Relaxed structures: LiCrSe2

Films of LiCrSe2 were cut with (10-10) or (11-20) faces. Each has the bulk's composition, and bare surfaces. The in-plane lattice was held at the bulk's, and all atoms relaxed.

LiCrSe2 (P-3m1), spin-polarized, relaxed in HSE06:
{"group": "P-3m1", "cell": {"a": 3.682, "c": 6.255}, "sites": [["Cr", "1b", 0, 0, 0.5], ["Li", "1a", 0, 0, 0], ["Se", "2d", "1/3", "2/3", 0.7246]]}

LiCrSe2 (P-3m1), spin-polarized, relaxed in r2SCAN:
{"group": "P-3m1", "cell": {"a": 3.69, "c": 6.261}, "sites": [["Cr", "1b", 0, 0, 0.5], ["Li", "1a", 0, 0, 0], ["Se", "2d", "1/3", "2/3", 0.7246]]}

LiCrSe2 (P-3m1), spin-polarized, relaxed in r2SCAN+rVV10:
{"group": "P-3m1", "cell": {"a": 3.674, "c": 6.215}, "sites": [["Cr", "1b", 0, 0, 0.5], ["Li", "1a", 0, 0, 0], ["Se", "2d", "1/3", "2/3", 0.7263]]}

The (10-10) surface of LiCrSe2 (P-3m1), 9.5 Å film, spin-polarized, relaxed in HSE06:
12
Lattice="3.6812 0 0 0 6.2576 0 0 0 21.4258" pbc="T T F"
Se 0 4.607 6.525
Cr 1.841 3.358 7.622
Li 1.841 6.23 7.57
Se 0 1.786 8.507
Se 1.841 4.576 9.748
Li 0 0 10.713
Cr 0 3.129 10.713
Se 1.841 1.682 11.678
Se 0 4.472 12.919
Cr 1.841 2.899 13.803
Li 1.841 0.028 13.855
Se 0 1.651 14.9

The (10-10) surface of LiCrSe2 (P-3m1), 9.5 Å film, spin-polarized, relaxed in PBEsol:
12
Lattice="3.6488 0 0 0 6.1361 0 0 0 21.4258" pbc="T T F"
Se 0 4.47 6.569
Li 1.824 6.12 7.584
Cr 1.824 3.269 7.653
Se 0 1.727 8.536
Se 1.824 4.477 9.75
Li 0 0 10.713
Cr 0 3.068 10.713
Se 1.824 1.659 11.676
Se 0 4.41 12.89
Li 1.824 0.017 13.842
Cr 1.824 2.867 13.773
Se 0 1.666 14.857

The (10-10) surface of LiCrSe2 (P-3m1), 9.5 Å film, spin-polarized, relaxed in r2SCAN:
12
Lattice="3.6902 0 0 0 6.2604 0 0 0 21.4258" pbc="T T F"
Se 0 4.592 6.518
Li 1.845 6.243 7.548
Cr 1.845 3.359 7.62
Se 0 1.779 8.499
Se 1.845 4.576 9.743
Li 0 0 10.713
Cr 0 3.13 10.713
Se 1.845 1.684 11.683
Se 0 4.481 12.927
Cr 1.845 2.901 13.806
Li 1.845 0.017 13.878
Se 0 1.668 14.908

The (10-10) surface of LiCrSe2 (P-3m1), 9.5 Å film, spin-polarized, relaxed in r2SCAN+rVV10:
12
Lattice="3.6742 0 0 0 6.2151 0 0 0 21.4258" pbc="T T F"
Se 0 4.553 6.522
Li 1.837 6.198 7.549
Cr 1.837 3.323 7.628
Se 0 1.75 8.513
Se 1.837 4.55 9.741
Li 0 0 10.713
Cr 0 3.108 10.713
Se 1.837 1.665 11.685
Se 0 4.466 12.913
Cr 1.837 2.892 13.798
Li 1.837 0.017 13.877
Se 0 1.662 14.904

The (11-20) surface of LiCrSe2 (P-3m1), 10.9 Å film, spin-polarized, relaxed in HSE06:
24
Lattice="6.2576 0 0 0 6.3761 0 0 0 22.1212" pbc="T T F"
Se 1.77 1.23 6.355
Se 4.488 5.146 6.355
Li 0 3.188 6.818
Cr 3.129 3.188 6.775
Li 0 0 7.748
Cr 3.129 0 8.212
Se 4.563 2.074 8.371
Se 1.695 4.302 8.371
Se 1.733 1.063 10.103
Se 4.525 5.313 10.103
Cr 3.129 3.188 10.206
Li 0 3.188 10.289
Li 0 0 11.832
Cr 3.129 0 11.915
Se 4.525 2.125 12.018
Se 1.733 4.251 12.018
Se 1.695 1.114 13.751
Se 4.563 5.262 13.751
Cr 3.129 3.188 13.91
Li 0 3.188 14.374
Li 0 0 15.304
Cr 3.129 0 15.346
Se 4.488 1.958 15.766
Se 1.77 4.418 15.766

The (11-20) surface of LiCrSe2 (P-3m1), 10.9 Å film, spin-polarized, relaxed in PBEsol:
24
Lattice="6.1361 0 0 0 6.3199 0 0 0 22.1212" pbc="T T F"
Se 1.758 1.212 6.401
Se 4.378 5.108 6.401
Li 0 3.16 6.777
Cr 3.068 3.16 6.879
Li 0 0 7.888
Cr 3.068 0 8.217
Se 4.501 2.047 8.423
Se 1.635 4.273 8.423
Se 1.701 1.051 10.099
Se 4.435 5.269 10.099
Cr 3.068 3.16 10.214
Li 0 3.16 10.29
Li 0 0 11.831
Cr 3.068 0 11.907
Se 4.435 2.109 12.022
Se 1.701 4.211 12.022
Se 1.635 1.113 13.698
Se 4.501 5.207 13.698
Cr 3.068 3.16 13.905
Li 0 3.16 14.234
Cr 3.068 0 15.242
Li 0 0 15.345
Se 4.378 1.948 15.72
Se 1.758 4.372 15.72

The (11-20) surface of LiCrSe2 (P-3m1), 10.9 Å film, spin-polarized, relaxed in r2SCAN:
24
Lattice="6.2604 0 0 0 6.3917 0 0 0 22.1212" pbc="T T F"
Se 1.78 1.236 6.346
Se 4.481 5.155 6.346
Li 0 3.196 6.782
Cr 3.13 3.196 6.78
Li 0 0 7.748
Cr 3.13 0 8.204
Se 4.569 2.076 8.363
Se 1.692 4.315 8.363
Se 1.733 1.067 10.102
Se 4.528 5.325 10.102
Cr 3.13 3.196 10.206
Li 0 3.196 10.279
Li 0 0 11.842
Cr 3.13 0 11.915
Se 4.528 2.129 12.019
Se 1.733 4.263 12.019
Se 1.692 1.12 13.758
Se 4.569 5.272 13.758
Cr 3.13 3.196 13.917
Li 0 3.196 14.374
Li 0 0 15.339
Cr 3.13 0 15.341
Se 4.481 1.959 15.776
Se 1.78 4.432 15.776

The (11-20) surface of LiCrSe2 (P-3m1), 10.9 Å film, spin-polarized, relaxed in r2SCAN+rVV10:
24
Lattice="6.2151 0 0 0 6.3639 0 0 0 22.1212" pbc="T T F"
Se 1.76 1.223 6.359
Se 4.455 5.141 6.359
Li 0 3.182 6.775
Cr 3.108 3.182 6.79
Li 0 0 7.795
Cr 3.108 0 8.215
Se 4.544 2.07 8.376
Se 1.671 4.294 8.376
Se 1.709 1.061 10.103
Se 4.506 5.303 10.103
Cr 3.108 3.182 10.209
Li 0 3.182 10.273
Li 0 0 11.849
Cr 3.108 0 11.913
Se 4.506 2.121 12.018
Se 1.709 4.243 12.018
Se 1.671 1.112 13.745
Se 4.544 5.252 13.745
Cr 3.108 3.182 13.907
Li 0 3.182 14.326
Li 0 0 15.346
Cr 3.108 0 15.331
Se 4.455 1.959 15.763
Se 1.76 4.405 15.763
